Relaxed structures from a DFT study of HfCl4 adsorbed on bare GaN(10-10)

They can include metastable forms and reference structures, such as a clean host or a free molecule. Learned potentials proposed many of the starting structures, and made any amorphous part.

A slab (Cl4Ga48HfN48), relaxed in r2SCAN+rVV10 with the first 48 atoms held:
101
Lattice="10.8451 0 0 -4.9375 9.0948 0 0 0 30" pbc="T T F"
N 8.517 0.959 5
N 0.464 2.475 5
N 3.256 3.991 5
N 6.048 5.507 5
N -2.005 7.022 5
N 0.787 8.538 5
Ga 1.319 0.9 5.248
Ga 4.111 2.416 5.248
Ga 6.903 3.932 5.249
Ga -1.15 5.448 5.248
Ga 1.642 6.963 5.248
Ga 4.434 8.479 5.248
Ga 6.825 0.746 5.797
Ga -1.228 2.262 5.797
Ga 1.564 3.777 5.797
Ga 4.356 5.293 5.797
Ga -3.697 6.809 5.797
Ga -0.904 8.325 5.797
N 3.105 0.939 5.881
N 5.897 2.455 5.882
N -2.155 3.97 5.882
N 0.637 5.486 5.881
N 3.429 7.002 5.881
N -4.624 8.518 5.881
N 7.118 0.207 7.729
N -0.935 1.723 7.729
N 1.857 3.238 7.729
N 4.649 4.754 7.729
N -3.404 6.27 7.729
N -0.612 7.786 7.729
Ga -0.011 0.02 7.779
Ga 2.781 1.536 7.779
Ga 5.574 3.052 7.779
Ga -2.48 4.567 7.779
Ga 0.313 6.083 7.779
Ga 3.105 7.599 7.779
N 1.699 0.199 8.649
Ga 8.215 1.515 8.622
N 4.491 1.715 8.649
Ga 0.163 3.03 8.622
N 7.283 3.232 8.65
Ga 2.955 4.546 8.622
N -0.769 4.747 8.649
Ga 5.747 6.062 8.622
N 2.023 6.262 8.649
Ga -2.306 7.577 8.622
N 4.815 7.778 8.649
Ga 0.486 9.093 8.622
Ga 1.408 0.788 10.474
N 8.518 0.965 10.482
Ga 4.174 2.272 10.53
N 0.46 2.478 10.481
Ga 6.969 3.775 10.508
N 3.252 3.993 10.495
Ga -1.058 5.305 10.506
N 6.034 5.49 10.465
Ga 1.732 6.825 10.523
N -1.988 7.025 10.466
Ga 4.481 8.341 10.473
N 0.795 8.545 10.489
Ga 7.146 6.796 11.306
N -4.619 8.518 11.304
Ga 6.819 0.789 11.383
Ga -1.256 2.318 11.375
N 5.865 2.477 11.413
Ga 1.537 3.803 11.383
N 8.669 4.005 11.369
Ga 4.348 5.323 11.383
N 0.634 5.521 11.404
N 3.441 7.044 11.441
Ga -0.917 8.357 11.351
N 3.056 0.949 11.461
Ga 10.81 0.025 13.048
N 7.443 6.24 13.146
N -0.922 1.716 13.227
N 7.139 0.193 13.255
N 1.853 3.208 13.258
Ga 8.389 4.514 13.3
N 4.671 4.759 13.284
Ga 0.333 6.045 13.336
N -0.611 7.777 13.26
Ga 2.765 1.513 13.397
Ga 5.593 3.023 13.354
Ga 3.133 7.595 13.366
Ga 5.361 0.148 13.894
Ga 2.875 4.677 13.896
Ga -2.378 7.627 13.86
Ga 5.751 6.138 14.031
Ga 8.162 1.626 14.073
Ga 0.09 3.156 14.084
N 7.285 3.234 14.104
N -0.786 4.771 14.099
N 2.043 6.273 14.13
N 4.468 1.704 14.151
N 4.908 7.865 14.173
N 1.578 0.099 14.262
Hf 5.983 8.879 15.807
Cl 8.595 0.71 16.229
Cl 0.588 2.313 16.17
Cl 6.531 6.321 16.189
Cl -4.319 8.796 18.099
